Relaxed structures from a DFT study of these cases:
- an O vacancy with added N near the interface of amorphous Al2O3 on amorphous InGaZnO4
- an O vacancy near the interface of amorphous Al2O3 on amorphous InGaZnO4

They can include metastable forms and reference structures, such as a clean host or a free molecule. Learned potentials proposed many of the starting structures, and made any amorphous part.

A periodic cell (Al52Ga20In20NO157Zn20, charge +3), relaxed in r2SCAN:
270
Lattice="11 0 0 0 11 0 0 0 25.6374" pbc="T T T"
Ga 8.275 3.74 0.316
O 7.591 9.511 0.27
O 0.277 9.94 0.255
In 2.591 3.987 0.538
O 5.685 7.206 0.614
Zn 6.884 0.265 0.662
Zn 3.586 0.562 0.695
O 9.004 5.332 1.001
Ga 5.707 5.333 1.081
In 3.596 7.564 1.111
In 9.426 9.115 1.109
O 5.928 3.27 1.207
In 10.981 6.16 1.174
O 1.417 7.742 1.152
O 3.859 5.419 1.402
O 3.122 2.241 1.647
O 9.039 2.667 1.632
O 3.367 9.827 1.611
O 0.432 0.994 1.742
Zn 10.95 2.913 1.658
Zn 1.494 9.683 1.824
O 5.696 0.362 2.229
O 0.915 4.478 2.23
O 9.709 7.531 2.543
Ga 5.792 2.138 2.594
O 8.836 10.523 2.652
Zn 8.457 5.825 2.815
O 6.432 5.664 2.854
Ga 10.415 0.344 3.098
O 4.403 7.807 3.128
Ga 2.899 2.075 3.438
Zn 8.816 2.891 3.53
O 0.456 9.757 3.495
In 4.414 9.999 3.451
O 1.133 6.739 3.763
O 7.101 2.031 3.934
O 4.624 2.776 3.913
Zn 4.974 4.817 3.931
Ga 1.329 4.878 4.015
Ga 10.817 8 3.964
O 3.044 0.437 4.21
O 9.281 4.625 4.167
Zn 2.953 7.18 4.304
In 6.153 7.499 4.259
In 7.685 0.049 4.444
O 10.026 1.531 4.411
O 1.691 3 4.415
O 6.167 9.614 4.54
O 3.207 5.236 4.636
Zn 1.689 10.256 4.937
O 8.029 7.12 4.988
O 3.048 8.906 5.154
Ga 5.78 2.537 5.507
O 6.169 4.355 5.473
Zn 0.14 2.68 5.622
In 8.252 5.184 5.83
O 10.784 8.207 5.782
O 0.784 4.821 5.899
O 8.819 10.293 6.002
O 5.193 6.891 6.079
O 6.92 1.363 6.399
In 2.764 4.031 6.375
O 4.211 2.395 6.641
In 8.759 8.3 6.649
Zn 0.338 6.499 6.654
O 1.069 10.775 6.719
In 4.062 8.373 6.885
Zn 2.833 0.911 7.019
O 9.816 2.436 7.103
O 1.547 2.513 7.229
Zn 5.643 5.422 7.293
O 9.455 6.346 7.317
O 4.366 10.456 7.338
In 9.992 0.309 7.378
O 1.915 7.532 7.51
Ga 1.003 9.128 7.58
O 7.422 4.567 7.662
O 7.027 8.833 7.79
In 6.481 10.858 7.798
In 7.924 2.595 8.092
O 3.996 4.547 8.126
O 10.268 9.161 8.303
Ga 4.34 2.674 8.623
In 0.168 3.067 8.725
O 8.321 0.52 8.761
O 6.049 2.05 8.902
Zn 8.509 5.605 8.908
O 4.234 8.311 9.011
O 3.303 1.124 9.092
O 2.015 9.701 9.202
Ga 3.923 10.222 9.211
O 10.853 1.044 9.399
O 5.896 6.069 9.358
O 9.3 3.836 9.466
Zn 2.323 7.668 9.521
In 6.293 8.12 9.601
Zn 1.589 0.44 9.899
O 8.413 7.277 9.932
Ga 10.054 8.184 9.87
O 1.527 4.004 9.986
Ga 4.402 5.229 9.969
O 5.68 10.374 9.973
O 0.463 7.077 10.155
O 4.241 3.437 10.492
In 9.316 0.359 10.689
Zn 6.103 1.365 10.67
O 3.127 6.359 10.768
Ga 2.585 3.021 11.21
O 9.694 9.387 11.216
O 7.923 1.736 11.364
In 1.026 5.519 11.39
O 1.93 1.359 11.545
In 8.941 3.537 11.507
Zn 8.056 7.019 11.797
O 3.497 9.205 11.796
O 7.807 5.152 11.942
Ga 4.266 7.369 12.02
O 6.04 8.236 11.992
O 5.076 1.102 12.246
O 10.816 3.569 12.155
Zn 5.151 10.187 12.183
O 5.178 5.737 12.345
O 10.145 0.356 12.806
O 2.294 4.067 12.757
Ga 0.905 1.001 12.99
Al 6.564 4.922 13.134
Ga 9.973 9.299 13.119
O 8.466 8.001 13.345
Ga 2.405 9.072 13.317
O 0.336 5.71 13.362
O 0.6 8.371 13.363
N 7.618 2.7 13.501
Zn 3.834 4.865 13.527
O 3.201 7.272 13.51
Ga 5.763 1.915 13.679
Al 0.637 3.96 13.72
O 5.454 3.707 13.791
Ga 6.733 8.426 13.866
O 1.745 10.718 13.928
O 6.303 10.193 14.032
O 8.625 2.637 14.235
O 0.684 2.245 14.276
Al 0.61 6.984 14.508
O 7.216 5.669 14.669
O 9.569 9.819 14.862
In 9.55 0.814 15.025
O 3.234 9.213 15.108
Al 3.605 7.49 15.345
O 5.678 7.605 15.255
O 5.281 1.394 15.396
O 4.054 5.676 15.369
O 0.768 4.287 15.593
O 1.915 6.767 15.648
O 10.223 7.133 15.565
Al 8.597 6.422 15.671
Al 2.057 10.387 15.701
Al 6.18 10.88 15.661
O 3.029 3.361 15.783
Al 5.751 5.713 15.816
Al 1.326 2.531 16.008
Al 2.399 5.055 16.055
O 7.793 0.341 16.226
O 2.121 1.002 16.34
O 8.164 8.086 16.299
Al 9.91 8.79 16.284
Al 4.548 2.727 16.402
O 0.587 9.565 16.384
O 10.463 2.005 16.49
O 5.716 4.064 16.629
O 8.759 4.965 16.701
O 5.565 9.7 16.794
Al 6.526 8.154 16.938
Al 9.525 3.408 16.967
O 3.921 7.638 17.303
O 7.907 2.747 17.392
O 6.586 6.287 17.354
Al 7.173 4.36 17.573
O 2.776 10.176 17.676
Al 7.806 1.069 17.84
O 2.453 5.212 17.824
O 4.24 1.96 17.946
Al 4.222 9.284 17.854
O 1.432 2.643 18.052
Al 1.054 9.567 18.096
Al 2.592 1.071 18.156
Al 2.741 6.855 18.378
O 10.145 9.038 18.417
O 10.146 3.478 18.618
O 1.363 7.914 18.589
O 6.394 0.454 18.654
O 9.314 0.76 18.721
Al 1.201 4.314 18.744
O 6.754 8.438 18.702
O 0.866 0.208 18.822
Al 10.859 1.789 18.765
O 0.061 5.667 18.868
Al 7.205 6.733 19.146
O 7.521 4.749 19.277
O 8.95 6.79 19.321
Al 10.701 7.376 19.27
Al 9.425 5.012 19.413
Al 5.07 1.488 19.498
O 4.552 9.303 19.634
Al 9.475 10.236 19.622
Al 6.361 9.914 19.817
O 3.3 0.862 19.898
O 3.457 6.7 19.98
O 5.942 6.34 20.336
O 5.986 2.794 20.435
O 1.893 4.241 20.403
O 0.457 1.919 20.487
O 7.993 10.145 20.487
Al 0.992 0.179 20.729
Al 6.109 4.598 20.842
Al 4.854 7.727 20.776
O 2.049 9.722 20.808
O 5.546 0.335 20.897
O 0.115 7.423 20.996
O 10.458 10.332 21.041
Al 3.745 10.42 20.97
O 9.793 4.685 21.073
Al 2.957 5.478 21.141
O 6.222 8.751 21.44
Al 1.312 2.988 21.548
O 4.373 4.547 21.668
Al 6.59 1.65 21.825
Al 1.658 8.171 21.788
Al 0.081 5.781 21.934
O 3.622 8.293 22.001
Al 7.598 9.606 22.139
O 1.848 6.312 22.22
O 8.252 2.34 22.253
O 7.178 4.868 22.312
O 1.009 0.448 22.525
O 2.705 2.431 22.532
Al 8.83 4.171 22.471
O 0.519 4.015 22.701
O 3.854 10.911 22.764
Al 10.601 10.234 22.868
O 6.996 0.102 22.994
Al 4.138 3.359 22.963
O 9.069 9.078 22.988
O 5.611 2.405 23.126
O 9.806 5.95 23.18
Al 2.469 0.831 23.331
O 0.763 8.857 23.276
O 5.021 6.476 23.515
Al 4.151 7.95 23.643
Al 6.567 5.797 23.714
Al 5.349 10.854 23.73
Al 9.283 7.482 23.816
Al 8.702 1.704 23.872
O 10.007 0.53 24.171
O 9.317 3.529 24.2
O 7.575 7.197 24.204
O 5.385 9.153 24.246
Al 0.097 3.962 24.378
O 4.078 3.515 24.721
O 2.842 8.085 24.779
O 2.153 0.55 24.992
Al 5.728 2.678 25.033
Al 1.055 8.42 25.029
O 6.679 4.626 25.081
O 5.188 0.85 25.195
O 7.502 1.962 25.174
O 1.028 5.165 25.249
Al 6.576 8.267 25.216
O 10.277 7.701 25.268
O 0.56 2.594 25.373
Al 0.448 0.767 25.516

A periodic cell (Al52Ga20In20NO157Zn20, charge +3), relaxed in r2SCAN:
270
Lattice="11 0 0 0 11 0 0 0 25.6374" pbc="T T T"
O 0.289 9.923 0.239
Ga 8.286 3.704 0.307
O 7.599 9.488 0.26
In 2.592 3.968 0.525
Zn 6.896 0.243 0.648
O 5.697 7.194 0.607
Zn 3.541 0.572 0.665
O 9.026 5.295 0.981
In 9.447 9.085 1.05
Ga 5.717 5.319 1.06
In 10.996 6.142 1.139
In 3.613 7.547 1.089
O 1.434 7.731 1.133
O 5.928 3.228 1.214
O 3.87 5.398 1.388
Zn 10.939 2.907 1.635
O 3.395 9.855 1.616
O 0.435 0.99 1.715
O 3.116 2.224 1.655
O 9.027 2.642 1.657
Zn 1.52 9.669 1.794
O 0.924 4.463 2.209
O 5.884 0.302 2.356
O 9.71 7.509 2.491
Ga 5.85 2.115 2.62
O 8.894 10.477 2.623
O 6.444 5.641 2.829
Zn 8.467 5.789 2.787
Ga 10.455 0.333 3.087
O 4.407 7.797 3.105
Ga 2.902 2.074 3.45
O 0.485 9.745 3.46
In 4.388 9.979 3.482
Zn 8.857 2.851 3.571
O 1.131 6.737 3.735
O 4.642 2.752 3.905
Zn 4.968 4.797 3.89
Ga 10.811 7.992 3.904
O 7.133 2.025 3.996
Ga 1.322 4.875 3.995
O 9.314 4.611 4.149
O 3.038 0.443 4.246
In 7.617 10.967 4.239
Zn 2.951 7.17 4.273
In 6.137 7.448 4.257
O 10.073 1.479 4.437
O 1.688 3.002 4.427
O 3.207 5.231 4.593
O 6.121 9.569 4.614
Zn 1.664 10.239 4.944
O 8.028 7.103 4.963
O 3.039 8.903 5.117
O 6.166 4.392 5.445
Ga 5.762 2.585 5.528
Zn 0.147 2.698 5.646
O 10.734 8.255 5.706
In 8.291 5.173 5.813
O 0.796 4.876 5.88
O 5.156 6.891 6.069
O 8.555 10.341 6.069
In 2.754 4.091 6.376
O 6.85 1.504 6.525
O 4.179 2.455 6.647
Zn 0.375 6.577 6.624
In 8.782 8.274 6.616
O 1.039 10.826 6.703
In 4.036 8.379 6.867
Zn 2.826 0.978 6.981
O 9.783 2.48 7.095
In 9.94 0.352 7.339
O 1.531 2.594 7.281
Zn 5.667 5.457 7.29
O 9.513 6.347 7.308
O 4.467 10.46 7.259
O 1.907 7.621 7.504
In 6.654 10.691 7.503
O 7.441 4.626 7.63
Ga 1.026 9.228 7.661
O 7.085 8.693 7.831
In 7.862 2.622 8.12
O 3.975 4.618 8.104
O 10.26 9.185 8.284
Ga 4.334 2.728 8.645
O 8.276 0.522 8.729
In 0.113 3.11 8.741
Zn 8.535 5.605 8.892
O 3.336 1.142 9.019
O 4.259 8.361 8.986
O 6.056 2.41 9.103
Ga 4.019 10.301 9.118
O 2.073 9.795 9.185
O 10.846 1.058 9.381
O 5.894 6.084 9.4
O 9.248 3.825 9.503
Zn 2.388 7.796 9.559
In 6.302 8.129 9.669
Zn 1.62 0.522 9.893
Ga 4.372 5.255 9.919
Ga 10.044 8.197 9.86
O 8.459 7.201 9.991
O 5.704 10.391 9.98
O 1.256 4.126 10.168
O 0.544 7.228 10.199
O 4.044 3.518 10.486
Zn 6.172 1.302 10.622
In 9.299 0.352 10.673
O 3.168 6.411 10.778
Ga 2.422 3.123 11.244
O 9.612 9.372 11.191
O 7.903 1.659 11.429
In 8.947 3.424 11.526
In 1.167 5.78 11.522
O 1.924 1.409 11.555
Zn 8.15 6.89 11.85
O 3.449 9.161 11.811
O 6.012 8.274 11.972
O 7.846 5.027 12.082
Ga 4.283 7.375 12.072
Zn 5.116 10.159 12.118
O 4.999 1.069 12.16
O 10.669 3.118 12.456
O 5.233 5.804 12.493
O 10.143 0.285 12.775
O 2.221 4.17 12.809
Ga 0.827 1.059 12.977
Ga 9.947 9.31 13.096
Al 6.583 4.938 13.264
O 8.431 7.996 13.335
O 0.541 8.276 13.301
Ga 2.329 9.043 13.298
O 0.16 5.606 13.37
O 3.117 7.2 13.488
Ga 5.395 1.894 13.639
Zn 3.834 4.894 13.558
O 5.463 3.656 13.731
Al 0.577 3.878 13.776
Ga 6.704 8.436 13.858
O 1.659 10.689 13.884
O 6.239 10.2 14.026
O 7.945 3.134 14.095
O 0.912 2.219 14.361
Al 0.505 6.927 14.491
N 8.878 2.854 14.821
O 7.188 5.72 14.765
O 9.581 9.802 14.855
In 9.524 0.789 15.047
O 3.163 9.166 15.074
Al 3.544 7.458 15.341
O 5.633 7.637 15.258
O 5.24 1.416 15.388
O 4.035 5.667 15.416
O 1.84 6.677 15.588
O 10.183 7.147 15.594
Al 2.025 10.381 15.65
Al 6.142 10.882 15.656
O 3.009 3.386 15.794
O 0.579 4.194 15.753
Al 8.551 6.467 15.764
Al 5.723 5.761 15.898
Al 1.384 2.436 16.088
Al 2.339 5.031 16.097
O 7.752 0.291 16.231
O 2.284 0.955 16.332
O 8.145 8.153 16.308
Al 9.901 8.813 16.307
Al 4.541 2.764 16.443
O 0.589 9.566 16.381
O 10.601 1.852 16.607
O 5.754 4.069 16.649
Al 9.775 3.513 16.679
O 8.807 5.047 16.795
O 5.513 9.718 16.807
Al 6.517 8.206 16.944
O 8.074 2.735 17.247
O 3.853 7.614 17.294
O 6.584 6.352 17.364
Al 7.282 4.285 17.529
O 2.773 10.142 17.727
Al 7.835 1.091 17.806
O 2.408 5.198 17.841
Al 4.2 9.244 17.877
O 4.28 1.969 17.966
O 1.536 2.6 18.049
Al 1.06 9.559 18.09
Al 2.639 1.033 18.173
Al 2.701 6.833 18.407
O 10.126 9.041 18.399
O 10.271 3.53 18.469
Al 10.859 1.768 18.612
O 1.343 7.914 18.609
O 6.429 0.488 18.661
O 9.301 0.764 18.726
Al 1.147 4.264 18.749
O 6.749 8.46 18.71
O 0.863 0.189 18.801
O 0.096 5.694 18.943
Al 7.198 6.73 19.117
O 7.524 4.701 19.241
Al 9.438 4.996 19.326
O 8.939 6.779 19.284
Al 10.678 7.388 19.283
Al 5.095 1.482 19.509
O 4.558 9.284 19.648
Al 9.464 10.245 19.611
Al 6.368 9.922 19.817
O 3.33 0.845 19.904
O 3.468 6.678 19.979
O 5.959 6.326 20.325
O 0.437 1.921 20.41
O 1.897 4.21 20.394
O 5.995 2.78 20.455
O 7.995 10.135 20.497
Al 0.968 0.191 20.688
Al 6.128 4.584 20.821
Al 4.866 7.71 20.774
O 2.039 9.73 20.813
O 5.563 0.317 20.905
O 9.769 4.664 21.01
O 0.074 7.451 21.014
O 10.453 10.32 21.027
Al 3.741 10.398 20.972
Al 2.954 5.445 21.127
Al 1.289 2.951 21.515
O 6.225 8.731 21.458
O 4.385 4.537 21.67
Al 6.602 1.632 21.825
Al 1.647 8.167 21.77
Al 0.062 5.761 21.867
O 3.619 8.283 21.991
Al 7.601 9.591 22.141
O 8.258 2.321 22.245
O 1.825 6.296 22.177
O 7.182 4.841 22.307
Al 8.846 4.155 22.438
O 0.986 0.483 22.491
O 2.699 2.43 22.517
O 0.478 3.979 22.662
Al 10.604 10.229 22.844
O 3.853 10.904 22.768
O 7.012 0.09 23.01
Al 4.143 3.336 22.951
O 9.077 9.062 22.985
O 5.604 2.354 23.139
O 9.8 5.915 23.14
Al 2.457 0.827 23.298
O 0.785 8.875 23.265
O 5.036 6.475 23.522
Al 4.165 7.95 23.626
Al 6.575 5.773 23.704
Al 5.353 10.858 23.732
Al 9.294 7.452 23.779
Al 8.699 1.685 23.859
O 10.007 0.512 24.168
O 9.312 3.51 24.195
O 7.591 7.169 24.2
O 5.394 9.15 24.241
Al 0.095 3.949 24.347
O 4.079 3.485 24.716
O 2.859 8.082 24.769
O 2.137 0.541 24.96
Al 5.728 2.655 25.041
Al 1.072 8.411 25.003
O 6.672 4.601 25.083
O 5.195 0.82 25.237
O 7.507 1.942 25.174
O 1.041 5.146 25.217
O 10.305 7.671 25.225
Al 6.584 8.247 25.195
O 0.556 2.587 25.359
Al 0.436 0.759 25.491

A periodic cell (Al52Ga20In20NO157Zn20, charge +2, net moment 1 μB), relaxed in r2SCAN:
270
Lattice="11 0 0 0 11 0 0 0 25.6374" pbc="T T T"
Ga 8.281 3.743 0.345
O 7.58 9.499 0.274
O 0.272 9.943 0.268
In 2.576 3.979 0.531
O 5.699 7.197 0.65
Zn 6.912 0.262 0.695
Zn 3.538 0.571 0.694
Ga 5.703 5.322 1.096
O 8.992 5.322 1.077
In 3.587 7.539 1.096
O 1.405 7.745 1.147
In 9.421 9.119 1.103
O 5.889 3.247 1.21
In 10.966 6.159 1.166
O 3.851 5.407 1.366
O 9.065 2.659 1.65
O 3.376 9.839 1.611
O 3.11 2.232 1.661
Zn 10.97 2.915 1.668
O 0.411 0.995 1.782
Zn 1.499 9.681 1.829
O 0.943 4.481 2.204
O 5.859 0.315 2.388
O 9.695 7.534 2.538
Ga 5.848 2.139 2.614
O 8.838 10.576 2.59
O 6.439 5.589 2.872
Zn 8.486 5.807 2.926
O 4.38 7.743 3.098
Ga 10.41 0.329 3.16
Ga 2.908 2.06 3.456
O 0.459 9.748 3.492
In 4.361 9.928 3.479
Zn 8.9 2.86 3.561
O 1.145 6.733 3.712
O 7.183 2.108 3.901
O 4.65 2.729 3.931
Ga 10.818 7.986 3.94
Zn 5.034 4.74 3.979
Ga 1.389 4.891 3.982
O 3.02 0.416 4.209
O 9.391 4.567 4.242
Zn 2.95 7.163 4.284
In 6.115 7.378 4.285
In 7.462 10.969 4.258
O 1.711 3.032 4.405
O 6.084 9.449 4.54
O 10.143 1.48 4.575
O 3.263 5.23 4.61
O 8.002 6.962 4.999
Zn 1.677 10.225 4.97
O 3.049 8.887 5.12
Ga 5.798 2.474 5.534
O 6.212 4.293 5.551
Zn 0.167 2.93 5.663
O 10.758 8.175 5.733
O 8.807 10.162 5.672
O 0.884 4.907 5.902
In 8.32 5.047 5.923
O 6.73 1.019 6.104
O 5.156 6.844 6.135
In 2.84 4.08 6.381
In 8.765 8.274 6.606
O 4.216 2.415 6.652
Zn 0.38 6.572 6.673
O 0.991 10.833 6.691
In 9.87 0.536 6.751
In 4.033 8.37 6.891
Zn 2.817 0.947 7.033
O 9.783 2.649 7.109
O 1.577 2.589 7.228
O 9.493 6.31 7.318
O 4.283 10.448 7.323
Zn 5.729 5.422 7.356
O 1.905 7.674 7.52
Ga 0.965 9.278 7.711
O 7.467 4.476 7.78
O 7.078 8.802 7.818
In 6.489 10.833 7.753
O 4.041 4.553 8.156
O 10.227 9.075 8.283
O 8.478 0.486 8.424
In 8.091 2.616 8.54
Ga 4.397 2.678 8.62
O 6.087 1.967 8.794
In 0.259 3.114 8.765
Zn 8.597 5.575 8.923
O 4.258 8.338 9.037
O 3.345 1.16 9.1
Ga 3.952 10.247 9.21
O 2.018 9.769 9.269
O 10.982 1.154 9.431
O 5.93 6.097 9.39
Zn 2.369 7.723 9.519
O 9.5 3.958 9.638
In 6.338 8.15 9.671
Ga 10.066 8.076 9.811
O 5.744 10.405 9.876
Zn 1.661 0.523 9.996
Ga 4.449 5.236 9.975
O 8.441 7.161 9.993
O 1.616 4.038 10.074
O 0.546 7.079 10.158
In 9.418 0.245 10.41
O 4.334 3.443 10.515
Zn 6.138 1.306 10.627
O 8.063 1.82 10.775
O 3.215 6.405 10.783
O 9.597 9.302 11.091
Ga 2.674 3.025 11.258
In 1.236 5.611 11.432
O 2.178 1.33 11.664
In 9.104 3.349 11.668
Zn 8.288 6.821 11.851
O 3.521 9.32 11.853
O 6.012 8.328 11.996
O 7.96 4.96 12.143
Ga 4.313 7.428 12.064
O 10.979 3.157 12.238
O 5.517 1.137 12.381
O 5.255 5.813 12.445
Zn 5.119 10.276 12.426
O 10.213 0.289 12.515
O 2.362 4.085 12.806
Ga 0.856 1.071 12.91
Ga 9.994 9.336 12.951
Al 6.631 5.037 13.243
O 0.557 8.282 13.247
O 0.241 5.578 13.271
O 8.473 7.986 13.283
Ga 2.337 9.095 13.296
O 3.154 7.311 13.467
Zn 3.978 4.723 13.574
Al 0.683 3.861 13.737
Ga 6.246 1.998 13.804
O 5.669 3.702 13.786
Ga 6.755 8.393 13.852
O 1.565 10.685 13.916
O 6.331 10.151 14.128
N 8.232 2.255 14.157
O 0.681 2.154 14.367
Al 0.542 6.898 14.405
O 9.571 9.844 14.681
O 7.199 5.807 14.756
O 8.524 3.357 14.86
In 9.561 0.823 14.988
O 3.14 9.22 15.103
O 4.041 5.691 15.346
Al 3.546 7.499 15.31
O 5.634 7.658 15.279
O 5.443 1.451 15.43
O 1.857 6.722 15.547
O 10.172 7.114 15.479
O 0.769 4.252 15.572
Al 1.957 10.387 15.68
Al 6.216 10.88 15.735
O 3.055 3.353 15.762
Al 8.562 6.43 15.785
Al 5.713 5.797 15.887
Al 2.39 5.041 16.024
Al 1.333 2.501 16.054
Al 9.867 8.811 16.074
O 7.852 0.212 16.334
O 2.154 0.98 16.338
O 8.17 8.144 16.308
Al 4.578 2.725 16.405
O 0.469 9.594 16.402
O 10.447 1.927 16.563
O 5.678 4.128 16.675
Al 9.426 3.379 16.773
O 5.505 9.723 16.842
O 8.723 5.028 16.861
Al 6.523 8.22 16.965
O 3.844 7.627 17.28
O 7.852 2.731 17.425
O 6.563 6.37 17.391
Al 7.144 4.341 17.623
O 2.697 10.146 17.701
O 2.39 5.214 17.789
Al 7.804 1.055 17.883
O 4.235 1.95 17.943
Al 4.147 9.267 17.86
O 1.445 2.64 18.023
Al 0.957 9.569 18.127
Al 2.573 1.049 18.16
Al 2.68 6.844 18.373
O 10.151 3.522 18.485
O 1.323 7.913 18.587
O 10.158 9.075 18.598
O 6.376 0.464 18.692
Al 10.816 1.809 18.682
Al 1.138 4.305 18.72
O 6.757 8.482 18.734
O 0.839 0.234 18.821
O 9.28 0.797 18.808
O 0.065 5.697 18.946
Al 7.178 6.764 19.164
O 7.456 4.749 19.32
Al 9.409 5.005 19.346
O 8.921 6.782 19.306
Al 10.66 7.409 19.31
Al 5.049 1.494 19.507
O 4.516 9.301 19.643
Al 9.44 10.277 19.698
Al 6.331 9.932 19.84
O 3.279 0.87 19.903
O 3.433 6.695 19.96
O 0.423 1.955 20.445
O 1.887 4.228 20.375
O 5.92 6.367 20.358
O 5.957 2.79 20.465
O 7.949 10.175 20.544
Al 0.95 0.22 20.726
Al 6.108 4.611 20.833
Al 4.816 7.74 20.769
O 2.011 9.751 20.839
O 5.503 0.336 20.922
O 9.748 4.679 21.034
O 0.06 7.458 21.039
Al 3.714 10.438 20.981
Al 2.932 5.47 21.118
O 10.421 10.392 21.106
Al 1.29 2.989 21.525
O 6.178 8.759 21.47
O 4.361 4.565 21.673
Al 6.566 1.643 21.844
Al 1.621 8.183 21.797
Al 0.041 5.778 21.895
O 3.586 8.274 22.009
O 1.81 6.301 22.189
Al 7.56 9.606 22.175
O 8.229 2.338 22.277
O 7.157 4.862 22.326
O 0.982 0.511 22.532
O 2.692 2.455 22.529
Al 8.818 4.176 22.459
O 0.472 4.002 22.68
O 3.827 10.914 22.795
Al 10.586 10.264 22.897
O 6.962 0.103 23.028
Al 4.131 3.37 22.963
O 9.044 9.087 23.015
O 5.59 2.39 23.155
O 9.774 5.942 23.159
Al 2.447 0.858 23.335
O 0.754 8.89 23.294
O 5.004 6.465 23.574
Al 4.137 7.942 23.644
Al 6.555 5.786 23.733
Al 9.269 7.479 23.806
Al 5.322 10.851 23.767
Al 8.688 1.718 23.894
O 9.99 0.54 24.208
O 9.303 3.535 24.219
O 7.564 7.188 24.212
O 5.365 9.143 24.266
Al 0.087 3.955 24.366
O 4.061 3.498 24.725
O 2.828 8.083 24.78
O 2.126 0.556 24.996
Al 1.043 8.425 25.033
Al 5.712 2.664 25.053
O 6.681 4.621 25.108
O 7.495 1.96 25.205
O 1.008 5.167 25.232
Al 6.563 8.253 25.228
O 5.186 0.829 25.258
O 10.268 7.695 25.26
O 0.559 2.598 25.381
Al 0.426 0.772 25.543
